Relaxed point defects in Bi3SbO8 (P-1)

Each is one defect in a periodic cell, named by the atoms that it adds and removes. Nearby atoms may have rearranged, and its site needn't be the most stable one. Unless it was free, the lattice is the bulk crystal's, which may come from another functional.

Sb in place of one O atom (Bi15O39Sb6, charge -3), loosely relaxed in r2SCAN:
60
Lattice="6.1157 5.1376 -5.3847 8.6145 -4.7006 -0.0651 -1.3319 -8.6821 -5.3172" pbc="T T T"
O 6.572 -3.329 -9.865
Bi 12.599 -7.062 -9.598
O 8.957 -4.733 -9.026
O 10.837 -9.103 -8.553
Sb 9.021 -8.439 -8.215
O 6.348 -5.532 -8.209
O 8.592 -2.33 -8.211
O 3.984 -6.858 -8.094
Sb 7.425 -3.919 -8.1
O 12.839 -5.505 -7.932
Sb 5.481 0.802 -7.941
O 10.163 -6.748 -7.845
O 7.495 -7.706 -7.333
O 5.934 -3.081 -7.207
O 12.562 -2.927 -7.203
Bi 6.151 -9.779 -6.803
Bi 8.856 -0.822 -6.728
Bi 4.764 -5.32 -6.623
Bi 10.922 -4.451 -6.559
Sb 2.749 -3.071 -6.637
O 8.329 -4.519 -6.396
O 9.729 -8.803 -6.252
O 3.395 -9.02 -6.215
O 6.232 0.336 -6.169
O 7.472 -11.221 -5.782
O 10.136 -2.352 -5.819
O 8.35 2.675 -5.795
O 5.89 -6.709 -5.519
Bi 5.483 -1.713 -5.408
Bi 8.022 -6.735 -5.3
Bi 1.133 -6.431 -5.288
O 3.362 -6.299 -5.175
O 7.602 -1.883 -5.234
O 2.293 -1.798 -5.178
Bi 12.38 -1.678 -5.247
O 5 -10.893 -5.081
O 5.943 3.075 -5.137
O 9.996 0.859 -4.703
O 3.512 0.641 -4.632
O 7.234 -8.626 -4.381
O 5.107 -3.801 -4.398
Bi 7.085 1.493 -4.23
Bi 4.521 -7.665 -4.062
Bi 8.833 -3.258 -4.124
O 7.47 -5.278 -3.613
Bi 2.612 -3.183 -3.38
O 5.645 -0.699 -3.396
O 0.984 -5.205 -3.246
O 9.286 -1.368 -3.013
O 4.715 -5.954 -2.672
Sb 5.965 -4.438 -2.716
O 7.15 -2.861 -2.713
O 0.546 -2.666 -2.669
Sb 4.079 0.281 -2.726
O 2.817 -1.233 -2.611
O 2.576 1.272 -2.03
O 4.462 -3.38 -1.869
Bi 0.927 -0.893 -1.248
O 6.731 -4.89 -0.941
Bi 4.284 -2.271 -0.078

Sb in place of one O atom (Bi15O39Sb6, charge +2, atomic moments summing to 0.9 μB), loosely relaxed in r2SCAN:
60
Lattice="6.1157 5.1376 -5.3847 8.6145 -4.7006 -0.0651 -1.3319 -8.6821 -5.3172" pbc="T T T"
O 6.704 -3.105 -9.857
Bi 12.424 -7.312 -9.828
O 10.818 -9.515 -8.896
O 8.864 -4.863 -8.906
Sb 9.216 -8.566 -8.17
O 6.113 -5.319 -8.225
O 10.509 -7.02 -8.143
Sb 7.335 -3.812 -8.111
O 12.64 -5.573 -7.959
Sb 5.402 0.682 -7.99
O 4.092 -6.96 -7.87
O 8.791 -2.471 -7.941
O 7.687 -7.614 -7.397
O 12.595 -2.909 -7.207
O 5.896 -2.925 -7.148
Bi 10.245 -4.241 -6.973
Bi 6.205 -9.717 -6.753
Bi 4.477 -5.199 -6.682
Bi 9.026 -0.716 -6.65
Sb 3.199 -2.263 -6.629
O 8.165 -4.521 -6.376
O 9.889 -9.057 -6.325
O 6.263 0.139 -6.288
O 3.335 -9.08 -6.157
O 12.684 0.078 -6.229
O 7.54 -11.152 -5.7
O 10.334 -2.198 -5.67
O 8.327 2.698 -5.688
O 5.776 -6.469 -5.575
O 10.574 -6.018 -5.544
Bi 1.025 -6.328 -5.369
Bi 10.382 2.789 -5.424
Bi 7.948 -6.674 -5.308
Bi 12.43 -1.935 -5.345
O 5.003 -10.971 -5.203
Bi 5.825 -1.771 -5.233
O 3.11 -6.244 -5.139
O 7.865 -1.883 -5.112
O 5.873 2.955 -5.12
O 10.006 0.79 -4.657
O 7.072 -8.602 -4.355
O 5.191 -3.728 -4.387
O 3.557 0.852 -4.442
Bi 4.536 -7.597 -4.215
Bi 7.209 1.538 -4.033
Bi 9.011 -3.254 -3.859
O 0.867 -5.353 -3.485
O 7.549 -5.312 -3.473
Bi 2.665 -3.189 -3.523
O 5.664 -0.718 -3.339
O 9.308 -1.38 -2.862
O 4.7 -5.937 -2.774
Sb 5.982 -4.459 -2.696
O 0.639 -2.882 -2.654
O 2.777 -1.219 -2.741
O 7.214 -2.912 -2.571
Sb 4.087 0.285 -2.625
O 4.362 -3.454 -1.897
O 2.516 1.254 -1.868
Bi 0.881 -1.096 -1.366

Sb in place of one O atom (Bi15O39Sb6, charge +4, atomic moments summing to 0.9 μB), loosely relaxed in r2SCAN:
60
Lattice="6.1157 5.1376 -5.3847 8.6145 -4.7006 -0.0651 -1.3319 -8.6821 -5.3172" pbc="T T T"
O 6.816 -3.237 -9.9
Bi 12.576 -7.065 -9.401
O 10.816 -9.439 -8.962
O 8.993 -4.883 -8.831
O 6.21 -5.425 -8.297
Sb 9.221 -8.528 -8.233
Sb 7.392 -3.885 -8.106
Sb 14.034 -3.914 -8.1
O 4.094 -6.977 -8.01
O 12.693 -5.389 -8.016
O 8.793 -2.495 -7.981
O 10.63 -7.069 -7.817
O 7.788 -7.564 -7.253
O 5.854 -2.983 -7.273
O 12.479 -2.951 -7.263
Bi 10.575 -4.483 -6.962
Bi 4.488 -5.193 -6.922
Bi 6.199 -9.815 -6.747
Bi 8.957 -0.825 -6.658
O 9.863 -9.104 -6.358
O 8.18 -4.578 -6.366
O 6.241 0.178 -6.294
O 3.367 -9.049 -6.209
O 8.433 2.615 -6.018
Sb 2.531 -2.941 -5.927
O 10.328 -2.194 -5.724
O 7.602 -11.084 -5.574
O 5.695 -6.385 -5.649
Bi 7.775 -6.494 -5.424
Bi 12.41 -1.879 -5.415
Bi 5.701 -1.789 -5.364
Bi 3.023 -10.953 -5.312
Bi 1.065 -6.429 -5.309
O 9.924 -6.281 -5.299
O 3.123 -6.167 -5.199
O 7.773 -1.944 -5.186
O 5.077 -10.934 -5.061
O 5.883 2.929 -5.128
O 9.995 0.92 -4.608
O 7.236 -8.333 -4.477
O 3.489 0.88 -4.531
O 5.241 -3.712 -4.407
Bi 4.476 -7.516 -4.207
Bi 7.116 1.41 -4.203
Bi 9.092 -3.201 -3.948
O 7.615 -5.326 -3.654
O 0.847 -5.338 -3.483
O 5.651 -0.69 -3.469
O 9.286 -1.293 -2.933
O 2.713 -1.116 -2.903
O 4.689 -5.862 -2.807
Bi 2.684 -3.21 -2.837
Sb 6.042 -4.449 -2.75
Sb 4.066 0.281 -2.694
O 7.364 -3.005 -2.541
O 0.507 -2.774 -2.546
O 2.554 1.341 -1.902
O 4.665 -3.333 -1.791
Bi 0.722 -0.972 -1.306
O 6.783 -5.191 -1.032

Sb in place of one O atom (Bi15O39Sb6, charge +6, atomic moments summing to 0.8 μB), loosely relaxed in r2SCAN:
60
Lattice="6.1157 5.1376 -5.3847 8.6145 -4.7006 -0.0651 -1.3319 -8.6821 -5.3172" pbc="T T T"
Sb 5.899 -4.375 -10.031
O 7.331 -3.085 -9.531
Bi 12.278 -7.065 -9.195
O 10.953 -9.296 -8.911
O 6.294 -5.085 -8.239
Sb 9.356 -8.417 -8.086
O 12.707 -5.3 -8.059
Sb 5.52 0.743 -7.957
O 10.498 -6.812 -7.884
O 4.152 -7.023 -7.849
O 9.102 -2.578 -7.842
Sb 7.465 -3.502 -7.476
O 7.748 -7.609 -7.244
O 12.634 -2.936 -7.154
O 5.703 -2.789 -7.195
Bi 9.144 -0.575 -6.898
Bi 4.283 -5.19 -6.674
Bi 6.355 -9.903 -6.639
Bi 11.038 -5.036 -6.525
O 8.39 -4.813 -6.433
O 10.021 -9.082 -6.287
O 3.46 -9.146 -6.212
O 6.177 0.094 -6.118
O 5.705 -6.429 -5.622
O 7.737 -2.252 -5.622
O 3.622 -1.893 -5.581
O 10.357 -1.752 -5.555
O 8.365 2.979 -5.565
O 7.632 -11.27 -5.526
Bi 7.766 -6.601 -5.434
Bi 12.427 -1.768 -5.413
Bi 1.075 -6.286 -5.331
Bi 5.672 -1.805 -5.305
O 5.004 -10.937 -5.065
O 3.156 -6.268 -5.097
O 5.912 2.795 -4.982
O 9.755 -6.306 -4.747
O 5.283 -3.713 -4.471
O 9.985 0.979 -4.536
O 7.326 -8.404 -4.407
O 3.406 1.015 -4.383
Bi 4.595 -7.676 -4.137
Bi 2.641 -3.178 -4.069
Bi 9.219 -2.967 -4.11
Bi 7.081 1.15 -4.051
O 7.512 -5.42 -3.661
O 5.697 -0.646 -3.525
O 0.895 -5.481 -3.381
O 9.363 -1.209 -2.94
O 4.795 -5.923 -2.847
O 2.959 -1.325 -2.839
Sb 6.061 -4.419 -2.749
O 7.324 -2.914 -2.687
Sb 4.077 0.279 -2.633
Bi 9.413 -5.704 -2.442
O 0.843 -3.082 -2.431
O 4.423 -3.555 -1.943
O 2.535 1.16 -1.749
O 6.774 -5.072 -0.989
Bi 4.324 -2.416 -0.242

O in place of one Bi atom (Bi14O41Sb5, charge +1, atomic moments summing to 1.8 μB), loosely relaxed in r2SCAN:
60
Lattice="6.1157 5.1376 -5.3847 8.6145 -4.7006 -0.0651 -1.3319 -8.6821 -5.3172" pbc="T T T"
Bi 9.104 -5.922 -10.66
O 6.811 -3.181 -9.843
O 12.374 -6.154 -9.48
O 8.981 -4.773 -8.889
O 10.866 -9.577 -8.839
O 12.724 -5.488 -8.308
O 6.137 -5.361 -8.156
Sb 9.384 -8.519 -8.055
Sb 7.386 -3.835 -8.056
O 10.434 -6.903 -7.971
O 8.681 -2.35 -7.967
O 4.073 -7.009 -7.881
O 7.751 -7.665 -7.174
O 12.511 -3.05 -7.23
O 5.873 -3.024 -7.098
Bi 6.29 -9.739 -6.827
Bi 4.245 -5.104 -6.825
Bi 10.785 -5.236 -6.68
Bi 8.979 -0.619 -6.703
O 8.206 -4.618 -6.38
O 6.081 0.009 -6.359
O 10.058 -9.174 -6.307
O 3.522 -9.211 -6.237
O 7.639 -11.155 -5.871
O 5.579 -6.399 -5.586
O 10.298 -1.954 -5.634
O 3.606 -1.864 -5.617
O 8.379 2.758 -5.567
Bi 7.64 -6.457 -5.415
Bi 12.384 -1.877 -5.408
Bi 5.689 -1.839 -5.366
Bi 1.053 -6.39 -5.319
O 3.114 -6.304 -5.156
O 7.779 -1.839 -5.175
O 5.854 2.813 -5.157
O 9.721 -6.405 -5.121
O 5.261 -10.563 -4.785
O 7.235 -8.342 -4.461
O 10.029 0.848 -4.497
O 5.204 -3.657 -4.361
O 3.37 0.927 -4.421
Bi 4.411 -7.615 -4.042
Bi 9.107 -3.141 -4.048
Bi 2.483 -3.01 -3.965
Bi 7.175 1.535 -4.041
O 7.524 -5.283 -3.66
O 5.61 -0.703 -3.572
O 0.839 -5.266 -3.536
O 9.359 -1.281 -2.918
O 4.662 -5.86 -2.781
Sb 7.985 -8.962 -2.723
Sb 6.011 -4.426 -2.696
O 2.773 -1.244 -2.745
Sb 4.073 0.223 -2.676
O 7.308 -2.938 -2.585
O 0.652 -2.814 -2.507
O 2.563 1.17 -1.799
O 4.568 -3.434 -1.739
Bi 0.911 -1.017 -1.212
O 6.746 -5.207 -1.025

O in place of one Bi atom (Bi14O41Sb5, charge +3, atomic moments summing to 3.4 μB), loosely relaxed in r2SCAN:
60
Lattice="6.1157 5.1376 -5.3847 8.6145 -4.7006 -0.0651 -1.3319 -8.6821 -5.3172" pbc="T T T"
Bi 9.102 -5.939 -10.678
O 6.465 -3.274 -9.853
Bi 12.35 -7.188 -9.375
O 8.891 -4.697 -8.971
O 10.924 -9.419 -8.829
O 12.722 -5.359 -8.203
O 6.017 -5.32 -8.176
O 10.57 -6.837 -8.101
Sb 13.914 -3.832 -8.062
Sb 9.37 -8.427 -7.96
Sb 7.361 -3.885 -7.984
O 8.552 -2.319 -7.978
O 3.92 -7.025 -7.945
O 7.833 -7.469 -7.166
O 5.77 -2.976 -7.203
O 12.462 -2.892 -7.225
Bi 5.83 -9.663 -6.916
Bi 10.886 -5.107 -6.752
Bi 8.984 -0.508 -6.757
Bi 4.062 -5.276 -6.724
O 6.261 -0.069 -6.531
O 3.416 -9.233 -6.399
O 8.081 -4.559 -6.289
O 1.859 -4.139 -6.221
O 3.624 -1.856 -5.653
O 5.533 -6.502 -5.595
O 8.354 2.767 -5.615
O 10.296 -1.92 -5.536
Bi 7.598 -6.432 -5.361
Bi 5.747 -1.888 -5.405
Bi 12.369 -1.83 -5.373
O 5.835 2.766 -5.273
O 8.111 -11.119 -5.17
O 5.125 -10.896 -5.207
O 2.994 -6.366 -5.17
O 9.709 -6.292 -5.17
O 7.802 -1.78 -5.1
O 0.602 -7.02 -4.745
O 3.431 0.846 -4.591
O 7.31 -8.395 -4.495
O 5.139 -3.675 -4.36
O 9.976 0.887 -4.42
Bi 2.391 -3.039 -4.324
Bi 7.211 1.605 -4.079
Bi 4.291 -7.615 -3.993
Bi 9.175 -2.967 -3.884
O 2.278 -4.973 -3.66
O 5.637 -0.739 -3.59
O 7.503 -5.344 -3.534
O 2.812 -1.49 -2.898
Sb 3.999 0.132 -2.834
O 4.712 -5.942 -2.695
Sb 5.968 -4.423 -2.651
O 0.706 -3.039 -2.714
O 9.406 -1.239 -2.644
O 7.287 -2.922 -2.521
O 2.308 0.96 -2.142
O 4.448 -3.547 -1.728
Bi 0.916 -1.196 -1.495
O 6.694 -5.083 -0.887

O in place of one Bi atom (Bi14O41Sb5, charge -1), loosely relaxed in r2SCAN:
60
Lattice="6.1157 5.1376 -5.3847 8.6145 -4.7006 -0.0651 -1.3319 -8.6821 -5.3172" pbc="T T T"
Bi 9.116 -5.972 -10.678
O 13.319 -6.377 -9.333
O 8.962 -4.825 -8.896
O 10.788 -9.651 -8.83
O 12.801 -5.309 -8.544
O 6.1 -5.299 -8.19
Sb 9.317 -8.541 -8.054
Sb 7.43 -3.835 -8.076
O 10.565 -7.084 -7.992
O 8.725 -2.355 -7.983
O 4.053 -6.975 -7.891
O 7.768 -7.512 -7.241
O 12.527 -3.062 -7.212
O 5.942 -2.965 -7.106
Bi 10.765 -5.352 -6.885
Bi 4.237 -5.069 -6.841
Bi 5.863 -9.824 -6.744
Bi 8.987 -0.591 -6.718
O 8.204 -4.576 -6.374
O 10.018 -9.157 -6.275
O 3.4 -9.146 -6.284
O 6.149 0.061 -6.302
O 5.574 -6.369 -5.621
O 10.292 -1.928 -5.62
O 3.653 -1.816 -5.635
O 8.37 2.741 -5.575
Bi 7.652 -6.418 -5.43
Bi 12.381 -1.881 -5.401
Bi 5.719 -1.808 -5.361
O 7.454 -11.101 -5.32
Bi 1.04 -6.35 -5.295
O 5 -11.028 -5.21
O 9.75 -6.37 -5.18
O 3.114 -6.289 -5.179
O 7.801 -1.762 -5.109
O 5.857 2.809 -5.144
O 0.778 -8.323 -4.492
O 9.926 0.798 -4.5
O 7.292 -8.236 -4.435
O 5.233 -3.651 -4.4
O 3.357 0.937 -4.414
Bi 4.413 -7.625 -4.091
Bi 9.148 -3.064 -3.981
Bi 2.503 -2.948 -3.987
Bi 7.227 1.546 -3.997
O 7.512 -5.272 -3.653
O 0.915 -5.223 -3.489
O 5.571 -0.743 -3.494
O 4.671 -5.905 -2.819
O 2.714 -1.187 -2.755
Sb 5.971 -4.433 -2.706
O 9.325 -1.334 -2.691
Sb 4.017 0.28 -2.67
Sb -0.601 -4.248 -2.636
O 7.278 -2.957 -2.554
O 0.677 -2.787 -2.493
O 4.419 -3.524 -1.819
O 2.467 1.231 -1.811
Bi 0.893 -1.02 -1.192
O 6.723 -5.237 -1.051

O in place of one Bi atom (Bi14O41Sb5, charge -3), loosely relaxed in r2SCAN:
60
Lattice="6.1157 5.1376 -5.3847 8.6145 -4.7006 -0.0651 -1.3319 -8.6821 -5.3172" pbc="T T T"
Bi 9.33 -6.086 -10.641
O 6.842 -3.2 -9.877
O 12.674 -6.065 -9.255
O 10.838 -9.573 -8.844
O 8.968 -4.739 -8.843
O 6.13 -5.333 -8.158
Sb 9.296 -8.563 -8.107
Sb 7.415 -3.843 -8.071
O 10.397 -6.986 -8.033
O 4.086 -6.927 -7.978
O 12.802 -5.343 -8.037
O 8.651 -2.33 -7.986
O 7.71 -7.649 -7.196
O 5.881 -2.939 -7.2
O 12.607 -2.911 -7.215
Bi 10.699 -5.325 -6.803
Bi 4.26 -5.108 -6.823
Bi 6.295 -9.887 -6.716
Bi 9.064 -0.622 -6.693
O 9.939 -9.189 -6.335
O 3.561 -9.082 -6.288
O 8.106 -4.598 -6.307
O 6.188 0.093 -6.275
O 7.641 -11.405 -6.048
O 5.547 -6.467 -5.637
O 10.297 -2.057 -5.646
O 3.594 -1.857 -5.608
O 8.464 2.788 -5.535
Bi 7.616 -6.484 -5.405
Bi 0.935 -6.384 -5.36
Bi 12.397 -1.85 -5.391
Bi 5.682 -1.819 -5.422
O 3.028 -6.301 -5.206
O 7.766 -1.883 -5.201
O 5.878 2.924 -5.166
O 9.7 -6.428 -5.139
O 5.528 -10.527 -4.625
O 5.259 -3.746 -4.57
O 9.823 0.667 -4.504
O 7.313 -8.346 -4.438
O 3.451 0.935 -4.435
Bi 4.249 -7.756 -4.181
Bi 7.246 1.569 -4.101
Bi 9.045 -3.167 -4.029
Bi 2.56 -3.012 -3.91
O 7.441 -5.376 -3.603
O 5.604 -0.746 -3.597
O 0.819 -5.292 -3.527
O 4.621 -5.987 -2.888
O 9.321 -1.352 -2.929
Sb 5.861 -4.472 -2.782
O 2.795 -1.2 -2.79
Sb 4.138 0.257 -2.675
Sb -0.579 -4.224 -2.602
O 7.147 -2.974 -2.63
O 0.752 -2.818 -2.47
O 4.28 -3.543 -2.06
O 2.608 1.167 -1.831
Bi 1.1 -0.957 -1.154
O 6.4 -5.089 -0.961

O in place of one Bi atom (Bi14O41Sb5, charge -5), loosely relaxed in r2SCAN:
60
Lattice="6.1157 5.1376 -5.3847 8.6145 -4.7006 -0.0651 -1.3319 -8.6821 -5.3172" pbc="T T T"
Bi 9.346 -6.196 -10.578
O 6.794 -3.299 -9.834
O 10.827 -9.611 -8.868
O 8.977 -4.768 -8.886
O 10.449 -6.967 -8.216
O 6.157 -5.412 -8.089
Sb 7.416 -3.916 -8.077
Sb 9.347 -8.581 -8.044
O 8.664 -2.389 -7.966
O 4.061 -6.969 -7.936
Sb 5.603 0.906 -7.849
O 4.505 -0.681 -7.618
O 12.626 -2.789 -7.263
O 5.914 -2.958 -7.215
O 7.788 -7.681 -7.134
Bi 5.997 -9.756 -6.997
Bi 10.999 -5.355 -6.952
Bi 8.992 -0.601 -6.762
Bi 4.247 -5.167 -6.711
O 3.591 -9.163 -6.345
O 8.064 -4.585 -6.28
O 1.611 -4.351 -6.304
O 6.313 0.29 -6.035
O 7.131 -11.421 -5.926
O 10.281 -2.043 -5.656
O 5.617 -6.578 -5.604
O 3.562 -1.931 -5.578
Bi 5.639 -1.739 -5.543
O 8.469 2.732 -5.537
Bi 7.692 -6.508 -5.362
Bi 12.377 -1.812 -5.424
O 3.064 -6.383 -5.221
Bi 0.854 -6.262 -5.232
O 9.758 -6.344 -5.173
O 7.744 -1.809 -5.183
O 5.855 2.988 -5.104
O 5.49 -10.33 -4.799
O 6.358 -11.483 -4.683
O 5.252 -3.756 -4.649
O 3.455 0.943 -4.471
O 7.579 -8.416 -4.395
O 9.772 0.592 -4.412
Bi 4.236 -7.78 -4.157
Bi 9.043 -3.153 -4.104
Bi 7.213 1.565 -4.118
Bi 2.441 -3.014 -3.876
O 7.423 -5.36 -3.59
O 5.513 -0.794 -3.611
O 1.093 -5.168 -3.161
O 4.58 -5.979 -2.93
Sb 5.81 -4.452 -2.853
O 7.074 -2.937 -2.765
O 2.753 -1.188 -2.772
O 9.401 -1.473 -2.716
Sb 4.067 0.269 -2.675
O 0.694 -2.686 -2.422
O 4.252 -3.524 -2.097
O 2.559 1.141 -1.789
Bi 1.159 -0.889 -1.075
O 6.294 -5.038 -0.991

O in place of one Bi atom (Bi14O41Sb5, charge -7), loosely relaxed in r2SCAN:
60
Lattice="6.1157 5.1376 -5.3847 8.6145 -4.7006 -0.0651 -1.3319 -8.6821 -5.3172" pbc="T T T"
Bi 9.326 -6.213 -10.561
O 6.857 -3.338 -9.878
O 10.761 -9.64 -8.87
O 8.971 -4.806 -8.837
O 10.37 -7.009 -8.294
Sb 9.279 -8.624 -8.062
O 6.189 -5.453 -8.058
Sb 7.398 -3.929 -8.077
O 8.631 -2.392 -7.971
O 4.051 -6.851 -7.891
Sb 5.662 0.98 -7.834
O 4.54 -0.594 -7.586
O 5.901 -3.036 -7.265
O 12.693 -2.702 -7.283
O 7.752 -7.683 -7.148
Bi 5.956 -9.782 -7.004
Bi 10.973 -5.45 -6.987
Bi 8.968 -0.628 -6.699
Bi 4.345 -5.04 -6.638
O 10.112 -9.064 -6.367
O 8.043 -4.582 -6.252
O 3.557 -9.094 -6.2
O 6.482 0.506 -6.091
O 7.142 -11.53 -5.94
O 3.384 -2.23 -5.835
O 10.324 -2.116 -5.658
O 5.611 -6.588 -5.589
Bi 5.556 -1.659 -5.595
O 8.468 2.742 -5.55
Bi 7.679 -6.519 -5.353
Bi 12.395 -1.814 -5.422
Bi 0.853 -6.261 -5.21
O 3.059 -6.321 -5.177
O 9.723 -6.31 -5.166
O 7.82 -1.832 -5.2
O 5.863 3.108 -5.081
O 5.507 -10.431 -4.771
O 6.431 -11.544 -4.654
O 5.129 -3.888 -4.619
O 3.65 0.902 -4.5
O 7.569 -8.422 -4.391
O 9.721 0.558 -4.443
Bi 4.197 -7.779 -4.155
Bi 8.985 -3.198 -4.147
Bi 7.14 1.567 -4.136
Bi 2.492 -3.008 -3.923
O 7.396 -5.361 -3.587
O 5.683 -0.652 -3.378
O 1.124 -5.114 -3.19
O 4.589 -6.04 -2.86
Sb 5.766 -4.484 -2.852
O 7.035 -2.958 -2.787
O 2.86 -1.156 -2.819
O 9.341 -1.496 -2.735
Sb 4.152 0.324 -2.614
O 0.702 -2.574 -2.525
O 4.248 -3.504 -2.086
O 2.593 1.175 -1.8
Bi 1.213 -0.862 -1.11
O 6.241 -5.019 -0.965

O in place of one Bi atom (Bi14O41Sb5, charge +4, atomic moments summing to 0.8 μB), loosely relaxed in r2SCAN:
60
Lattice="6.1157 5.1376 -5.3847 8.6145 -4.7006 -0.0651 -1.3319 -8.6821 -5.3172" pbc="T T T"
Bi 9.1 -5.94 -10.696
O 6.503 -3.292 -9.907
Bi 12.313 -7.169 -9.397
O 8.911 -4.751 -8.952
O 10.918 -9.407 -8.786
O 6.034 -5.316 -8.243
O 12.648 -5.323 -8.242
O 10.557 -6.859 -8.075
O 3.945 -7.037 -7.967
Sb 7.396 -3.861 -8.033
Sb 13.88 -3.857 -8.047
Sb 9.325 -8.421 -7.929
O 8.654 -2.37 -7.94
O 5.784 -2.954 -7.267
O 7.74 -7.449 -7.184
O 12.425 -2.87 -7.235
Bi 5.809 -9.652 -6.961
Bi 4.224 -5.183 -6.912
Bi 10.812 -5.103 -6.775
Bi 9.017 -0.605 -6.64
O 6.219 -0.082 -6.52
O 3.387 -9.226 -6.402
O 7.987 -4.525 -6.288
O 10.183 -8.844 -6.179
O 12.81 0.062 -6.237
O 3.622 -1.814 -5.72
O 8.354 2.721 -5.657
O 5.417 -6.507 -5.567
O 10.312 -1.929 -5.501
Bi 7.53 -6.384 -5.398
Bi 5.742 -1.915 -5.422
Bi 12.384 -1.816 -5.327
O 5.841 2.703 -5.337
O 5.116 -10.87 -5.217
O 9.64 -6.181 -5.16
O 7.804 -1.787 -5.082
O 8.268 -11.034 -4.95
O 0.698 -7.086 -4.894
O 2.985 -5.942 -4.751
O 3.409 0.861 -4.576
Bi 2.332 -2.974 -4.459
O 7.094 -8.281 -4.408
O 5.202 -3.705 -4.395
O 9.965 0.878 -4.417
Bi 7.228 1.551 -4.118
O 2.485 -5.192 -3.87
Bi 4.651 -7.722 -3.822
Bi 9.171 -3.003 -3.846
O 5.624 -0.772 -3.605
O 7.477 -5.383 -3.524
O 2.793 -1.483 -2.944
O 0.767 -3.197 -2.807
Sb 4.015 0.128 -2.837
O 4.747 -5.939 -2.672
Sb 5.978 -4.406 -2.634
O 9.377 -1.239 -2.637
O 7.303 -2.935 -2.502
O 2.325 0.94 -2.087
O 4.454 -3.53 -1.75
Bi 0.938 -1.267 -1.551

O in place of one Bi atom (Bi14O41Sb5, charge +2, atomic moments summing to 4.2 μB), loosely relaxed in r2SCAN:
60
Lattice="6.1157 5.1376 -5.3847 8.6145 -4.7006 -0.0651 -1.3319 -8.6821 -5.3172" pbc="T T T"
O 6.567 -3.303 -9.87
Bi 12.334 -7.215 -9.373
O 8.951 -4.775 -8.96
O 10.849 -9.431 -8.939
O 12.743 -5.414 -8.196
O 6.113 -5.326 -8.204
Sb 9.282 -8.483 -8.103
Sb 13.979 -3.896 -8.081
O 10.616 -6.999 -7.977
Sb 7.446 -3.907 -7.98
O 8.662 -2.372 -8.002
O 3.994 -6.971 -7.945
O 12.453 -2.921 -7.283
O 7.782 -7.535 -7.223
O 5.897 -2.913 -7.234
Bi 5.927 -9.705 -6.965
Bi 4.276 -5.174 -6.764
Bi 8.976 -0.595 -6.754
Bi 10.964 -5.203 -6.67
O 10.292 -8.896 -6.359
O 3.453 -9.123 -6.308
O 8.126 -4.59 -6.27
O 6.04 0.111 -6.235
O 8.343 2.79 -5.667
O 5.585 -6.485 -5.611
O 3.66 -1.891 -5.591
O 10.287 -1.926 -5.621
Bi 7.669 -6.496 -5.366
Bi 12.359 -1.857 -5.441
Bi 5.736 -1.834 -5.409
O 8.202 -11.173 -5.207
O 5.116 -10.944 -5.207
O 9.75 -6.414 -5.154
O 5.827 2.927 -5.184
O 7.798 -1.754 -5.146
O 3.16 -6.128 -5.007
O 0.699 -7.089 -4.876
O 3.488 0.864 -4.579
O 7.224 -8.381 -4.472
O 5.35 -3.705 -4.463
O 9.964 0.909 -4.529
Bi 7.188 1.608 -4.152
Bi 2.438 -3.107 -4.064
Bi 4.406 -7.676 -4.02
Bi 9.13 -3.093 -4.032
O 7.528 -5.391 -3.539
O 5.657 -0.799 -3.482
O 0.992 -5.056 -3.354
O 4.659 -5.871 -2.813
O 9.376 -1.318 -2.756
O 2.73 -1.219 -2.815
Sb 4.074 0.214 -2.777
Sb 5.993 -4.416 -2.711
O 0.62 -2.9 -2.555
O 7.357 -2.975 -2.525
O 2.374 1.014 -2.076
O 4.471 -3.418 -1.869
Bi 0.855 -1.077 -1.41
O 6.631 -5.089 -0.937
Bi 4.308 -2.339 -0.06

O in place of one Bi atom (Bi14O41Sb5, charge -2, atomic moments summing to 0.9 μB), loosely relaxed in r2SCAN:
60
Lattice="6.1157 5.1376 -5.3847 8.6145 -4.7006 -0.0651 -1.3319 -8.6821 -5.3172" pbc="T T T"
Bi 9.276 -6.022 -10.637
O 6.807 -3.195 -9.867
O 12.562 -6.07 -9.328
O 8.969 -4.706 -8.875
O 10.86 -9.581 -8.845
O 6.135 -5.354 -8.156
Sb 9.344 -8.548 -8.093
O 12.74 -5.375 -8.106
Sb 7.4 -3.843 -8.073
O 10.408 -6.956 -8.008
O 8.65 -2.331 -7.975
O 4.096 -6.968 -7.949
O 7.729 -7.67 -7.189
O 5.868 -2.971 -7.176
O 12.572 -2.939 -7.227
Bi 6.335 -9.843 -6.792
Bi 4.251 -5.121 -6.82
Bi 10.716 -5.314 -6.748
Bi 9.036 -0.619 -6.693
O 9.987 -9.195 -6.332
O 3.557 -9.142 -6.281
O 8.132 -4.618 -6.329
O 6.13 0.062 -6.297
O 7.654 -11.327 -6.041
O 10.299 -2.029 -5.656
O 5.549 -6.461 -5.621
O 3.589 -1.867 -5.596
O 8.457 2.792 -5.543
Bi 7.613 -6.489 -5.408
Bi 0.952 -6.388 -5.353
Bi 12.396 -1.856 -5.4
Bi 5.677 -1.837 -5.407
O 3.042 -6.324 -5.196
O 7.766 -1.882 -5.212
O 5.876 2.897 -5.162
O 9.698 -6.445 -5.121
O 5.445 -10.539 -4.688
O 7.293 -8.364 -4.453
O 5.241 -3.735 -4.513
O 9.908 0.721 -4.511
O 3.437 0.933 -4.433
Bi 4.285 -7.719 -4.122
Bi 9.067 -3.163 -4.05
Bi 7.222 1.563 -4.096
Bi 2.519 -3.017 -3.92
O 7.459 -5.375 -3.614
O 5.613 -0.746 -3.592
O 0.817 -5.294 -3.526
O 9.331 -1.308 -2.986
O 4.612 -5.934 -2.863
Sb 5.91 -4.462 -2.755
O 2.783 -1.218 -2.782
Sb 4.126 0.234 -2.682
Sb -0.605 -4.243 -2.619
O 7.202 -2.967 -2.648
O 0.721 -2.83 -2.466
O 4.38 -3.498 -1.949
O 2.609 1.147 -1.818
Bi 1.065 -0.959 -1.169
O 6.504 -5.114 -0.972
